Relaxed structures from a DFT study of P on B's site in free-standing monolayer h-BN

They can include metastable forms and reference structures, such as a clean host or a free molecule. Learned potentials proposed many of the starting structures, and made any amorphous part.

A slab (B80N81P, charge +2), relaxed in r2SCAN+rVV10:
162
Lattice="22.4948 0 0 -11.2474 19.4811 0 0 0 16" pbc="T T F"
P 0 0 7.909
B 2.61 0.027 7.947
N 0 1.55 7.923
B 12.529 17.208 7.948
N -9.905 18.706 7.914
N 9.905 18.706 7.924
B 5.048 0.009 8.002
B 7.521 0.005 8.043
B 17.447 0.009 8.025
B 19.886 0.027 7.963
N 5.016 1.448 8.007
N 7.508 1.446 8.048
N 17.479 1.448 8.03
N 2.519 1.454 7.955
N 19.976 1.454 7.971
B 1.328 2.247 7.953
B 3.796 2.191 7.991
B 6.276 2.177 8.034
B 18.699 2.191 8.011
B 21.167 2.246 7.961
N -1.264 3.64 7.994
N 1.264 3.64 7.986
N 3.762 3.619 8.011
N 6.259 3.613 8.045
N 18.733 3.619 8.028
B 5.023 4.346 8.036
B 0 4.368 8.002
B 2.532 4.367 8.011
B 19.963 4.367 8.023
N -2.509 5.788 8.044
N 0 5.784 8.029
N 2.509 5.788 8.034
B -1.257 6.514 8.044
B 1.258 6.514 8.04
B 3.766 6.511 8.05
N 11.248 12.254 8.046
N 13.749 12.255 8.049
B 9.995 12.957 8.039
B 12.5 12.957 8.035
B 15.003 12.964 8.044
N -7.489 14.414 8.024
N -4.995 14.426 8.045
N 7.489 14.414 8.037
N 9.994 14.413 8.013
N 12.501 14.413 8.008
B -6.235 15.135 8.028
B -3.741 15.147 8.05
B 6.235 15.135 8.043
B 8.731 15.105 8.014
B 11.248 15.098 7.993
B 13.764 15.105 8.003
N -8.727 16.566 7.977
N -6.238 16.589 8.013
N -3.743 16.593 8.045
N 6.238 16.589 8.033
N 8.727 16.566 7.989
N 11.248 16.573 7.957
B 9.966 17.208 7.955
B -7.464 17.297 7.987
B -4.978 17.313 8.027
B 4.978 17.313 8.048
B 7.464 17.297 8.005
N -7.463 18.755 7.976
N -4.981 18.76 8.024
N 4.981 18.76 8.047
N 7.463 18.755 7.996
B 10.005 0.004 8.069
B 12.49 0.004 8.076
B 14.974 0.005 8.063
N 10.001 1.445 8.074
N 12.494 1.445 8.081
N 14.987 1.446 8.068
B 8.761 2.171 8.065
B 11.248 2.17 8.082
B 13.734 2.171 8.079
B 16.219 2.177 8.056
N 8.753 3.61 8.072
N 11.248 3.61 8.087
N 13.742 3.61 8.085
N 16.236 3.613 8.064
B 7.513 4.337 8.064
B 10.003 4.333 8.083
B 12.492 4.333 8.089
B 14.982 4.337 8.079
B 17.472 4.346 8.054
N 5.007 5.779 8.052
N 7.504 5.775 8.072
N 10 5.773 8.087
N 12.495 5.773 8.091
N 14.991 5.775 8.084
N 17.488 5.779 8.066
B 6.261 6.501 8.066
B 8.754 6.495 8.081
B 11.248 6.494 8.09
B 13.741 6.495 8.088
B 16.234 6.501 8.078
B 18.73 6.511 8.06
N -3.754 7.943 8.069
N -1.251 7.942 8.058
N 1.252 7.942 8.056
N 3.754 7.943 8.062
N 6.252 7.938 8.073
N 8.75 7.935 8.082
N 11.248 7.934 8.087
N 13.745 7.935 8.086
N 16.243 7.938 8.079
B -2.505 8.666 8.066
B 0 8.668 8.06
B 2.505 8.666 8.063
B 5.006 8.662 8.07
B 7.503 8.655 8.077
B 9.999 8.652 8.082
B 12.496 8.652 8.083
B 14.992 8.655 8.08
B 17.489 8.662 8.074
N -5 10.101 8.071
N -2.5 10.103 8.068
N 0 10.103 8.067
N 2.5 10.103 8.069
N 5 10.101 8.072
N 7.499 10.097 8.073
N 9.998 10.095 8.073
N 12.497 10.095 8.072
N 14.996 10.097 8.073
B -3.75 10.822 8.068
B -1.25 10.825 8.068
B 1.25 10.825 8.069
B 3.75 10.822 8.071
B 6.249 10.815 8.071
B 8.748 10.808 8.068
B 11.248 10.806 8.065
B 13.747 10.808 8.066
B 16.246 10.815 8.067
N -6.245 12.259 8.056
N -3.748 12.264 8.063
N -1.249 12.266 8.068
N 1.25 12.266 8.071
N 3.748 12.264 8.07
N 6.246 12.259 8.064
N 8.746 12.255 8.054
B -4.994 12.979 8.055
B -2.497 12.985 8.064
B 0 12.987 8.069
B 2.497 12.985 8.07
B 4.995 12.979 8.065
B 7.492 12.965 8.052
N -2.498 14.429 8.06
N 0 14.43 8.069
N 2.498 14.429 8.069
N 4.995 14.426 8.059
B 3.741 15.147 8.064
B -1.247 15.151 8.064
B 1.247 15.151 8.07
N -1.248 16.595 8.064
N 1.248 16.595 8.071
N 3.744 16.593 8.062
B -2.49 17.317 8.056
B 0 17.317 8.07
B 2.49 17.317 8.069
N -2.492 18.76 8.057
N 0 18.76 8.073
N 2.492 18.76 8.072

A slab (B80N81P, charge +2, net moment 2 μB), relaxed in r2SCAN+rVV10:
162
Lattice="22.4948 0 0 -11.2474 19.4811 0 0 0 16" pbc="T T F"
P 0 0 7.393
N 0 1.533 7.939
N -9.92 18.715 7.939
N 9.92 18.715 7.938
B 2.563 0.009 8.104
B 19.932 0.009 8.101
N 2.512 1.45 8.113
N 19.984 1.45 8.11
B 1.289 2.215 8.103
B 21.206 2.215 8.102
N 11.248 16.581 8.111
B 9.974 17.257 8.101
B 12.521 17.257 8.102
N 17.489 1.446 8.349
B 3.77 2.176 8.273
B 18.725 2.176 8.27
N -1.258 3.626 8.267
N 1.258 3.626 8.269
N 18.74 3.612 8.349
B 0 4.347 8.314
N 9.997 14.423 8.349
B 11.248 15.128 8.271
N -8.736 16.579 8.268
N 8.737 16.579 8.266
B -7.482 17.307 8.315
B 7.483 17.307 8.313
N -7.478 18.758 8.269
N 7.478 18.758 8.266
B 5.021 0.004 8.36
B 17.474 0.004 8.357
N 5.006 1.446 8.352
B 6.258 2.169 8.44
B 16.237 2.169 8.437
N 3.755 3.612 8.352
B 2.514 4.346 8.359
B 5.008 4.335 8.439
B 17.487 4.335 8.437
B 19.981 4.346 8.357
N -2.503 5.778 8.445
N 0 5.776 8.419
N 2.504 5.778 8.446
B 9.997 12.977 8.437
B 12.498 12.977 8.438
N -7.495 14.424 8.446
N 7.495 14.424 8.444
N 12.498 14.423 8.35
B 8.741 15.131 8.357
B 13.754 15.131 8.358
N -6.245 16.593 8.42
N 6.245 16.593 8.418
N -4.992 18.76 8.447
N 4.992 18.76 8.445
B 7.506 0.002 8.497
B 14.989 0.002 8.495
N 7.501 1.444 8.494
N 14.994 1.444 8.492
B 8.751 2.166 8.535
B 13.744 2.166 8.533
N 6.252 3.61 8.465
N 8.75 3.609 8.543
N 13.745 3.609 8.542
N 16.243 3.61 8.463
B 7.502 4.331 8.52
B 14.993 4.331 8.518
N 5.002 5.774 8.493
N 7.5 5.773 8.542
N 14.995 5.773 8.541
N 17.493 5.774 8.492
B -3.755 6.499 8.495
B -1.252 6.5 8.466
B 1.253 6.5 8.466
B 3.755 6.499 8.496
B 6.252 6.495 8.534
B 16.243 6.495 8.533
N -3.751 7.938 8.542
N -1.25 7.938 8.529
N 1.25 7.938 8.529
N 3.751 7.938 8.542
B 0 8.66 8.549
N 9.998 10.1 8.541
N 12.497 10.1 8.541
B 8.748 10.819 8.533
B 11.248 10.818 8.518
B 13.747 10.819 8.533
N -6.248 12.264 8.542
N 6.248 12.264 8.541
N 8.748 12.263 8.492
N 11.247 12.262 8.463
N 13.747 12.263 8.493
B -7.496 12.98 8.496
B 7.496 12.98 8.494
N -4.998 14.43 8.53
N 4.998 14.43 8.528
B -6.245 15.146 8.467
B 6.245 15.146 8.465
B -3.748 15.151 8.55
B 3.748 15.151 8.549
N -3.748 16.595 8.53
N 3.748 16.595 8.528
B -4.992 17.316 8.467
B 4.992 17.316 8.465
N -2.497 18.76 8.543
N 2.497 18.76 8.542
B 10 0.001 8.561
B 12.495 0.001 8.561
N 9.999 1.444 8.559
N 12.497 1.444 8.558
B 11.248 2.166 8.565
N 11.248 3.608 8.568
B 9.999 4.33 8.564
B 12.496 4.33 8.563
N 9.998 5.772 8.571
N 12.497 5.772 8.571
B 8.749 6.494 8.563
B 11.248 6.494 8.574
B 13.746 6.494 8.563
N 6.25 7.937 8.558
N 8.749 7.936 8.568
N 11.248 7.936 8.57
N 13.746 7.936 8.568
N 16.245 7.937 8.558
B -5 8.659 8.56
B -2.501 8.66 8.553
B 2.501 8.66 8.553
B 5.001 8.659 8.56
B 7.499 8.658 8.564
B 9.998 8.657 8.563
B 12.497 8.657 8.563
B 14.996 8.658 8.564
N -4.999 10.101 8.574
N -2.5 10.101 8.583
N 0 10.101 8.585
N 2.5 10.101 8.583
N 4.999 10.101 8.573
N 7.499 10.1 8.557
N 14.996 10.1 8.558
B -6.248 10.821 8.56
B -3.749 10.823 8.582
B -1.25 10.823 8.593
B 1.25 10.823 8.593
B 3.749 10.823 8.582
B 6.249 10.821 8.56
N -3.749 12.266 8.583
N -1.25 12.266 8.605
N 1.25 12.266 8.604
N 3.749 12.266 8.582
B -4.998 12.985 8.554
B -2.499 12.987 8.593
B 0 12.987 8.607
B 2.499 12.987 8.593
B 4.998 12.985 8.553
N -2.499 14.43 8.585
N 0 14.43 8.605
N 2.5 14.43 8.585
B -1.249 15.152 8.593
B 1.25 15.152 8.593
N -1.249 16.595 8.583
N 1.25 16.595 8.583
B -2.497 17.317 8.554
B 0 17.317 8.583
B 2.497 17.317 8.553
N 0 18.76 8.574

A slab (B80N81P), relaxed in r2SCAN+rVV10:
162
Lattice="22.4948 0 0 -11.2474 19.4811 0 0 0 16" pbc="T T F"
P 0.001 0.002 7.269
N 0 1.515 8.071
N -9.936 18.725 8.07
N 9.936 18.725 8.067
N 19.989 1.447 8.25
N 11.248 16.587 8.243
N 2.507 1.447 8.253
B -1.258 2.188 8.263
B 1.258 2.188 8.264
B -9.982 17.298 8.256
B 9.982 17.298 8.255
B -8.723 19.477 8.261
B 8.724 19.477 8.258
B 3.751 2.166 8.422
B 18.744 2.166 8.419
B 11.248 15.149 8.41
B 5.004 0.001 8.531
B 17.491 0.001 8.526
N 5 1.444 8.508
N 17.495 1.444 8.503
N -1.253 3.615 8.468
N 1.253 3.615 8.469
N 3.751 3.608 8.511
N 18.745 3.608 8.508
B -2.502 4.332 8.535
B 0 4.333 8.515
B 2.503 4.332 8.538
N 9.998 14.429 8.496
N 12.497 14.429 8.497
B -8.746 15.147 8.523
B 8.747 15.147 8.521
N -8.743 16.588 8.458
N 8.744 16.588 8.455
B -7.495 17.315 8.505
B 7.495 17.315 8.501
N -7.49 18.759 8.462
N 7.49 18.759 8.458
B 7.499 0 8.643
B 14.996 0 8.639
N 7.498 1.443 8.636
N 14.997 1.443 8.631
B 6.248 2.165 8.585
B 16.247 2.165 8.58
N 6.249 3.608 8.605
N 16.246 3.608 8.601
B 4.999 4.329 8.588
B 7.498 4.329 8.649
B 14.997 4.329 8.646
B 17.496 4.329 8.584
N -2.5 5.773 8.62
N 0 5.772 8.612
N 2.501 5.773 8.622
N 4.999 5.771 8.641
N 17.496 5.771 8.638
B -3.75 6.494 8.65
B -1.25 6.493 8.643
B 1.25 6.493 8.644
B 11.248 10.823 8.64
N 8.749 12.266 8.627
N 11.248 12.265 8.592
N 13.746 12.266 8.628
B -7.498 12.986 8.638
B 7.499 12.986 8.637
B 9.998 12.987 8.574
B 12.497 12.987 8.574
N -7.498 14.429 8.607
N 7.498 14.429 8.604
B -6.249 15.151 8.63
B 6.249 15.151 8.626
N -6.248 16.595 8.599
N 6.248 16.595 8.595
B -4.999 17.317 8.632
B 4.999 17.317 8.627
N -4.998 18.76 8.612
N 4.998 18.76 8.607
B 9.998 0 8.688
B 12.497 0 8.686
N 9.998 1.443 8.683
N 12.498 1.443 8.681
B 8.748 2.165 8.664
B 11.248 2.165 8.685
B 13.747 2.165 8.661
N 8.748 3.607 8.667
N 11.248 3.607 8.686
N 13.747 3.607 8.664
B 9.998 4.329 8.682
B 12.497 4.329 8.681
N 7.498 5.772 8.669
N 9.998 5.772 8.687
N 12.497 5.772 8.685
N 14.997 5.772 8.666
B 3.75 6.494 8.652
B 6.249 6.493 8.668
B 8.748 6.493 8.683
B 11.248 6.494 8.687
B 13.747 6.493 8.681
B 16.246 6.493 8.665
N -3.749 7.936 8.687
N -1.25 7.936 8.69
N 1.25 7.936 8.69
N 3.75 7.936 8.688
N 6.249 7.936 8.688
N 8.748 7.937 8.686
N 11.248 7.937 8.684
N 13.747 7.937 8.685
N 16.246 7.936 8.686
B -4.999 8.658 8.694
B -2.5 8.658 8.7
B 0 8.657 8.703
B 2.5 8.658 8.701
B 4.999 8.658 8.695
B 7.499 8.658 8.687
B 9.998 8.658 8.679
B 12.497 8.658 8.678
B 14.997 8.658 8.686
N -4.999 10.101 8.703
N -2.499 10.101 8.719
N 0 10.101 8.724
N 2.5 10.101 8.719
N 4.999 10.101 8.704
N 7.499 10.101 8.682
N 9.998 10.101 8.661
N 12.497 10.101 8.661
N 14.996 10.101 8.682
B -6.249 10.822 8.689
B -3.749 10.822 8.713
B -1.25 10.822 8.726
B 1.25 10.822 8.726
B 3.75 10.822 8.713
B 6.249 10.822 8.689
B 8.749 10.823 8.658
B 13.747 10.823 8.658
N -6.249 12.265 8.678
N -3.749 12.266 8.713
N -1.25 12.266 8.731
N 1.25 12.266 8.73
N 3.75 12.266 8.712
N 6.249 12.266 8.677
B -4.999 12.987 8.691
B -2.5 12.987 8.721
B 0 12.987 8.731
B 2.5 12.987 8.72
B 4.999 12.987 8.689
N -4.999 14.43 8.677
N -2.5 14.43 8.715
N 0 14.43 8.726
N 2.5 14.43 8.713
N 5 14.43 8.674
B -3.75 15.152 8.692
B -1.25 15.152 8.718
B 1.25 15.152 8.717
B 3.75 15.152 8.689
N -3.75 16.595 8.678
N -1.25 16.595 8.71
N 1.25 16.595 8.708
N 3.75 16.595 8.674
B -2.5 17.317 8.69
B 0 17.317 8.706
B 2.5 17.317 8.687
N -2.499 18.76 8.679
N 0 18.76 8.698
N 2.5 18.76 8.675

A slab (B80N81P, charge +1, net moment 1 μB), relaxed in r2SCAN+rVV10:
162
Lattice="22.4948 0 0 -11.2474 19.4811 0 0 0 16" pbc="T T F"
P 0.001 0.001 7.476
N 0 1.531 8.023
N -9.921 18.715 8.018
N 9.921 18.715 8.017
B 2.563 0.009 8.171
B 19.932 0.009 8.17
N 2.51 1.449 8.179
N 19.985 1.449 8.177
B 1.29 2.215 8.175
B 21.205 2.215 8.174
N 11.248 16.582 8.177
B 9.974 17.257 8.17
B 12.521 17.257 8.171
B 3.771 2.177 8.316
B 18.724 2.177 8.314
N -1.258 3.625 8.324
N 1.258 3.625 8.325
B 11.248 15.127 8.316
N -8.737 16.579 8.321
N 8.737 16.579 8.32
N -7.479 18.758 8.32
N 7.479 18.758 8.318
B 5.023 0.004 8.387
B 17.472 0.004 8.385
N 5.005 1.446 8.378
N 17.49 1.446 8.377
B 6.26 2.17 8.438
B 16.235 2.17 8.437
N 3.755 3.611 8.381
N 18.74 3.612 8.38
B 0 4.348 8.36
B 2.516 4.348 8.392
B 5.01 4.336 8.441
B 17.485 4.336 8.44
B 19.98 4.348 8.391
N 0 5.776 8.437
B 9.997 12.974 8.442
B 12.498 12.974 8.442
N 9.997 14.423 8.381
N 12.498 14.423 8.381
B 8.74 15.129 8.389
B 13.755 15.129 8.39
N -6.245 16.593 8.432
N 6.245 16.593 8.43
B -7.481 17.307 8.356
B 7.481 17.307 8.354
N -4.991 18.76 8.448
N 4.991 18.76 8.447
B 7.509 0.003 8.475
B 10.001 0.002 8.505
B 12.494 0.002 8.505
B 14.986 0.003 8.474
N 7.502 1.445 8.472
N 9.999 1.444 8.504
N 12.496 1.444 8.503
N 14.993 1.445 8.471
B 8.753 2.168 8.492
B 11.248 2.167 8.506
B 13.742 2.168 8.492
N 6.253 3.61 8.454
N 8.75 3.609 8.495
N 11.248 3.609 8.506
N 13.745 3.609 8.495
N 16.242 3.61 8.453
B 7.505 4.333 8.485
B 10 4.331 8.504
B 12.495 4.331 8.504
B 14.99 4.333 8.484
N -2.504 5.778 8.454
N 2.504 5.778 8.454
N 5.002 5.774 8.477
N 7.501 5.773 8.498
N 9.999 5.772 8.508
N 12.496 5.772 8.507
N 14.994 5.773 8.497
N 17.493 5.774 8.476
B -1.253 6.502 8.465
B 1.253 6.502 8.465
B 3.757 6.501 8.481
B 6.254 6.496 8.497
B 8.751 6.494 8.507
B 11.248 6.494 8.509
B 13.744 6.494 8.506
B 16.241 6.496 8.496
B 18.738 6.501 8.48
N -3.751 7.939 8.505
N -1.25 7.938 8.499
N 1.251 7.938 8.499
N 3.751 7.939 8.505
N 6.25 7.937 8.51
N 8.749 7.936 8.51
N 11.248 7.936 8.509
N 13.746 7.936 8.51
N 16.245 7.937 8.51
B -2.502 8.661 8.509
B 0 8.662 8.507
B 2.502 8.661 8.509
B 5.002 8.66 8.512
B 7.501 8.657 8.511
B 9.999 8.655 8.508
B 12.496 8.655 8.508
B 14.994 8.657 8.512
B 17.493 8.66 8.512
N -4.999 10.101 8.518
N -2.5 10.101 8.52
N 0 10.101 8.52
N 2.5 10.101 8.52
N 5 10.101 8.517
N 7.499 10.1 8.51
N 9.998 10.099 8.499
N 12.497 10.099 8.5
N 14.996 10.1 8.51
B -3.75 10.822 8.52
B -1.25 10.824 8.522
B 1.25 10.824 8.522
B 3.75 10.822 8.519
B 6.249 10.819 8.511
B 8.748 10.817 8.497
B 11.248 10.815 8.488
B 13.747 10.817 8.498
B 16.246 10.819 8.512
N -6.248 12.263 8.504
N -3.749 12.265 8.519
N -1.25 12.266 8.524
N 1.25 12.266 8.524
N 3.749 12.265 8.518
N 6.248 12.263 8.503
N 8.748 12.262 8.477
N 11.248 12.261 8.457
N 13.747 12.262 8.478
B -4.997 12.984 8.508
B -2.499 12.986 8.52
B 0 12.987 8.523
B 2.499 12.986 8.52
B 4.997 12.984 8.506
B 7.496 12.977 8.479
B 14.999 12.977 8.48
N -7.495 14.423 8.453
N -4.998 14.429 8.496
N -2.499 14.43 8.516
N 0 14.43 8.521
N 2.499 14.43 8.515
N 4.998 14.429 8.494
N 7.495 14.423 8.451
B -6.243 15.145 8.462
B 3.746 15.15 8.501
B 6.243 15.144 8.46
B -3.746 15.15 8.502
B -1.249 15.152 8.518
B 1.249 15.152 8.517
N -3.747 16.595 8.493
N -1.249 16.595 8.514
N 1.249 16.595 8.513
N 3.748 16.595 8.492
B -4.99 17.315 8.459
B -2.495 17.317 8.503
B 0 17.317 8.513
B 2.496 17.317 8.502
B 4.99 17.315 8.458
N -2.496 18.76 8.498
N 0 18.76 8.51
N 2.497 18.76 8.497

A slab (B80N81P, charge +1, net moment 1 μB), relaxed in HSE06:
162
Lattice="22.4557 0 0 -11.2278 19.4472 0 0 0 16" pbc="T T F"
P 0 0.001 7.453
N 0 1.53 7.991
N -9.902 18.682 7.987
N 9.903 18.682 7.987
B 2.559 0.009 8.148
B 19.896 0.009 8.149
B 1.288 2.212 8.15
B 21.168 2.212 8.15
B 9.956 17.226 8.149
B 12.5 17.226 8.149
N 2.506 1.447 8.157
N 19.95 1.447 8.157
N 11.228 16.553 8.158
B 3.764 2.173 8.307
B 18.692 2.173 8.307
N -1.256 3.619 8.305
N 1.256 3.619 8.305
B 0 4.341 8.345
B 11.228 15.101 8.309
N -8.722 16.55 8.306
N 8.722 16.55 8.307
B -7.468 17.277 8.346
B 7.468 17.277 8.347
N -7.465 18.725 8.305
N 7.466 18.725 8.306
B 5.014 0.005 8.386
B 17.442 0.004 8.386
N 4.996 1.443 8.38
N 17.459 1.443 8.379
B 16.207 2.167 8.45
N 3.748 3.605 8.379
N 18.708 3.605 8.378
B 2.511 4.34 8.385
B 17.455 4.328 8.449
B 19.945 4.34 8.384
N 0 5.766 8.433
N 9.98 14.399 8.38
N 12.476 14.399 8.38
B 8.725 15.103 8.387
B 13.731 15.103 8.386
N -6.234 16.564 8.436
N 6.234 16.564 8.436
B 7.495 0.003 8.494
B 9.983 0.002 8.532
B 12.473 0.002 8.53
B 14.961 0.003 8.492
N 7.488 1.442 8.493
N 9.981 1.442 8.531
N 12.474 1.442 8.529
N 14.968 1.442 8.49
B 6.249 2.167 8.452
B 8.738 2.164 8.517
B 11.228 2.163 8.532
B 13.718 2.164 8.515
N 6.241 3.603 8.471
N 8.734 3.603 8.521
N 11.228 3.602 8.533
N 13.721 3.603 8.519
N 16.214 3.603 8.469
B 5.001 4.328 8.451
B 7.491 4.325 8.507
B 9.982 4.324 8.531
B 12.473 4.324 8.53
B 14.964 4.325 8.505
N -2.499 5.768 8.456
N 2.499 5.768 8.457
N 4.993 5.764 8.492
N 7.487 5.763 8.522
N 9.981 5.763 8.534
N 12.475 5.763 8.532
N 14.969 5.763 8.519
N 17.463 5.764 8.49
B -1.251 6.49 8.468
B 1.251 6.49 8.468
B 3.75 6.49 8.493
B 6.243 6.485 8.518
B 8.735 6.483 8.532
B 11.228 6.482 8.534
B 13.72 6.483 8.53
B 16.213 6.485 8.516
B 18.706 6.49 8.492
N -3.745 7.925 8.522
N -1.248 7.924 8.511
N 1.248 7.924 8.511
N 3.745 7.925 8.522
N 6.239 7.923 8.533
N 8.734 7.922 8.535
N 11.228 7.922 8.533
N 13.722 7.922 8.534
N 16.217 7.923 8.531
B -2.497 8.646 8.526
B 0 8.646 8.521
B 2.497 8.646 8.526
B 4.993 8.645 8.533
B 7.487 8.642 8.535
B 9.981 8.64 8.531
B 12.475 8.64 8.531
B 14.968 8.642 8.534
B 17.462 8.645 8.532
N -4.991 10.083 8.539
N -2.496 10.084 8.54
N 0 10.084 8.539
N 2.496 10.084 8.54
N 4.991 10.083 8.54
N 7.486 10.082 8.532
N 9.981 10.082 8.521
N 12.475 10.082 8.521
N 14.97 10.082 8.532
B -3.743 10.804 8.541
B -1.248 10.805 8.543
B 1.248 10.805 8.543
B 3.743 10.804 8.541
B 6.238 10.801 8.533
B 8.733 10.798 8.518
B 11.228 10.797 8.507
B 13.723 10.798 8.517
B 16.218 10.801 8.533
N -6.237 12.242 8.523
N -3.743 12.244 8.541
N -1.248 12.244 8.547
N 1.248 12.244 8.546
N 3.743 12.244 8.54
N 6.237 12.242 8.523
N 8.733 12.241 8.493
N 11.228 12.24 8.471
N 13.723 12.241 8.492
B -4.989 12.961 8.527
B -2.494 12.964 8.543
B 0 12.965 8.547
B 2.494 12.964 8.542
B 4.989 12.961 8.527
B 7.483 12.955 8.494
B 9.98 12.952 8.452
B 12.476 12.952 8.451
B 14.973 12.955 8.493
N -7.482 14.399 8.459
N -4.99 14.404 8.513
N -2.495 14.405 8.539
N 0 14.405 8.546
N 2.495 14.405 8.538
N 4.99 14.404 8.512
N 7.482 14.399 8.459
B -6.232 15.119 8.471
B -3.74 15.124 8.523
B -1.247 15.125 8.542
B 1.247 15.125 8.542
B 3.74 15.124 8.522
B 6.232 15.119 8.471
N -3.741 16.566 8.513
N -1.247 16.567 8.539
N 1.247 16.567 8.538
N 3.741 16.566 8.511
B -4.981 17.285 8.471
B -2.491 17.287 8.526
B 0 17.287 8.539
B 2.491 17.287 8.525
B 4.981 17.285 8.47
N -4.983 18.728 8.459
N -2.492 18.728 8.522
N 0 18.728 8.537
N 2.493 18.728 8.52
N 4.983 18.728 8.458

A slab (B80N81P), relaxed in HSE06:
162
Lattice="22.4557 0 0 -11.2278 19.4472 0 0 0 16" pbc="T T F"
P 0.006 0 7.263
N 0.001 1.511 8.061
N -9.918 18.692 8.067
N 9.921 18.691 8.052
N 19.954 1.445 8.234
B -1.255 2.184 8.247
N 11.229 16.558 8.247
B 9.965 17.268 8.245
B 8.709 19.443 8.238
N 2.502 1.444 8.256
B 1.256 2.184 8.258
B -9.964 17.268 8.259
B -8.708 19.443 8.263
B 3.745 2.162 8.429
B 18.711 2.162 8.401
N -1.251 3.609 8.445
B 11.228 15.123 8.419
N 8.728 16.559 8.435
N 7.477 18.726 8.428
B 4.995 0.001 8.531
B 17.46 0.001 8.495
N 4.991 1.442 8.516
N 17.465 1.442 8.482
N 1.251 3.609 8.454
N 3.744 3.601 8.514
N 18.712 3.601 8.492
B -2.498 4.325 8.512
B 0 4.326 8.49
B 2.498 4.325 8.526
N 9.981 14.404 8.501
N 12.475 14.404 8.512
B -8.731 15.121 8.53
B 8.731 15.121 8.508
N -8.728 16.559 8.46
N 6.236 16.565 8.55
B -7.482 17.284 8.502
B 7.481 17.284 8.469
N -7.477 18.726 8.462
B 7.486 0 8.636
B 14.969 0 8.605
N 7.485 1.441 8.645
N 14.971 1.441 8.616
B 6.237 2.161 8.599
B 16.218 2.161 8.569
N 6.238 3.601 8.626
N 16.218 3.601 8.601
B 4.99 4.321 8.598
B 17.465 4.321 8.577
N -2.496 5.763 8.588
N 0 5.763 8.573
N 2.496 5.763 8.598
N 4.99 5.761 8.646
N 17.466 5.761 8.632
B -3.744 6.483 8.627
B -1.248 6.483 8.6
B 1.248 6.483 8.603
B 3.743 6.483 8.635
N -1.248 7.923 8.633
N 1.248 7.923 8.634
B -2.495 8.643 8.65
B 0 8.643 8.638
B 2.495 8.643 8.649
N 0 10.084 8.647
B 1.247 10.804 8.647
N 1.247 12.244 8.645
N 3.743 12.244 8.645
N 6.238 12.244 8.646
N 8.733 12.245 8.635
N 11.228 12.245 8.622
N 13.722 12.245 8.649
B -7.485 12.964 8.642
B 0 12.965 8.646
B 2.495 12.965 8.641
B 4.99 12.965 8.636
B 7.485 12.964 8.621
B 9.981 12.965 8.589
B 12.475 12.965 8.597
N -7.485 14.404 8.605
N -4.99 14.405 8.644
N 0 14.405 8.645
N 2.495 14.405 8.634
N 4.99 14.405 8.616
N 7.485 14.404 8.578
B -6.237 15.125 8.613
B -3.743 15.126 8.645
B -1.248 15.126 8.648
B 1.247 15.126 8.639
B 3.742 15.126 8.62
B 6.237 15.125 8.582
N -6.237 16.566 8.586
N -3.742 16.566 8.64
N 1.247 16.566 8.64
N 3.742 16.566 8.611
B -4.989 17.286 8.611
B -2.495 17.287 8.649
B 2.495 17.287 8.628
B 4.989 17.286 8.576
N -4.989 18.727 8.603
N 2.495 18.727 8.633
N 4.988 18.727 8.566
B 9.98 0 8.67
B 12.475 0 8.659
N 9.98 1.441 8.689
N 12.476 1.441 8.677
B 8.732 2.161 8.68
B 11.228 2.161 8.697
B 13.723 2.161 8.661
N 8.732 3.601 8.699
N 11.228 3.601 8.718
N 13.723 3.601 8.684
B 7.485 4.321 8.679
B 9.98 4.321 8.721
B 12.476 4.321 8.714
B 14.971 4.321 8.662
N 7.485 5.762 8.702
N 9.98 5.762 8.734
N 12.476 5.762 8.73
N 14.971 5.762 8.691
B 6.237 6.482 8.684
B 8.733 6.482 8.724
B 11.228 6.482 8.737
B 13.723 6.482 8.719
B 16.218 6.482 8.675
N -3.743 7.923 8.656
N 3.743 7.923 8.658
N 6.238 7.923 8.696
N 8.733 7.923 8.726
N 11.228 7.923 8.736
N 13.723 7.923 8.726
N 16.218 7.922 8.695
B -4.99 8.643 8.679
B 4.99 8.643 8.676
B 7.485 8.643 8.707
B 9.98 8.644 8.724
B 12.475 8.644 8.725
B 14.97 8.643 8.71
N -4.99 10.084 8.681
N -2.495 10.084 8.658
N 2.495 10.084 8.652
N 4.99 10.084 8.671
N 7.485 10.084 8.692
N 9.98 10.084 8.7
N 12.475 10.084 8.704
N 14.97 10.084 8.701
B -6.238 10.804 8.685
B -3.743 10.804 8.667
B -1.248 10.804 8.651
B 3.743 10.804 8.656
B 6.238 10.804 8.671
B 8.733 10.805 8.678
B 11.228 10.805 8.678
B 13.722 10.805 8.688
N -6.238 12.244 8.667
N -3.743 12.244 8.662
N -1.248 12.244 8.651
B -4.99 12.965 8.658
B -2.495 12.965 8.654
N -2.495 14.405 8.65
N -1.248 16.566 8.651
B 0 17.286 8.651
N -2.495 18.727 8.657
N 0 18.727 8.663
